Relaxed point defects in C9Hf10 (P-1)

Each is one defect in a periodic cell, named by the atoms that it adds and removes. Nearby atoms may have rearranged, and its site needn't be the most stable one. Unless it was free, the lattice is the bulk crystal's, which may come from another functional.

One interstitial He atom (C27HeHf30), relaxed in r2SCAN with the lattice free:
58
Lattice="-0.0038 5.1516 -7.0041 7.5789 6.3125 0.0164 1.8799 -7.4602 -7.0168" pbc="T T T"
He 2.141 -1.732 -13.578
Hf 7.447 2.819 -13.314
C 5.682 1.724 -12.654
Hf 3.76 0.602 -11.954
Hf 2.868 -2.613 -11.793
C 8.519 2.603 -11.256
C 1.892 -0.57 -11.232
Hf 6.611 1.449 -10.532
Hf 7.564 4.597 -10.538
C 3.762 -2.854 -9.832
C 4.708 0.293 -9.821
C 5.659 3.457 -9.849
C 6.607 6.597 -9.816
Hf 2.804 -0.831 -9.224
Hf 4.717 5.47 -9.219
Hf 1.887 -4.03 -9.119
Hf 3.795 2.289 -9.121
C 6.591 -1.988 -8.423
C 1.859 1.157 -8.43
C 7.545 1.16 -8.418
C 2.82 4.319 -8.417
C 8.506 4.326 -8.41
Hf 4.735 -3.198 -7.785
Hf 5.753 0.045 -7.759
Hf 0.963 3.069 -7.797
Hf 6.627 3.118 -7.778
Hf 7.639 6.345 -7.751
C 2.82 -4.3 -7.037
C 4.722 2.019 -7.035
C 6.618 8.315 -7.023
Hf 1.801 -2.297 -6.319
Hf 2.815 0.928 -6.29
Hf 8.445 1.023 -6.259
Hf 3.692 3.993 -6.311
Hf 4.716 7.235 -6.285
C 0.945 -0.285 -5.658
C 6.642 -0.281 -5.655
C 2.833 6.02 -5.652
C 1.903 2.873 -5.645
C 7.572 2.911 -5.635
Hf 4.734 -1.428 -4.85
Hf 5.647 1.757 -4.945
Hf 7.562 8.06 -4.945
Hf 6.636 4.874 -4.847
C 2.844 -2.555 -4.257
C 3.793 0.58 -4.226
C 4.736 3.748 -4.246
C 5.686 6.888 -4.21
Hf 1.883 -0.559 -3.533
Hf 2.84 2.59 -3.534
Hf 8.51 2.604 -3.522
Hf 3.789 5.745 -3.523
C 0.928 1.437 -2.813
C 7.561 4.605 -2.844
Hf 6.596 6.627 -2.232
Hf 5.695 3.445 -2.11
C 3.778 2.313 -1.418
Hf 2.031 1.218 -0.782
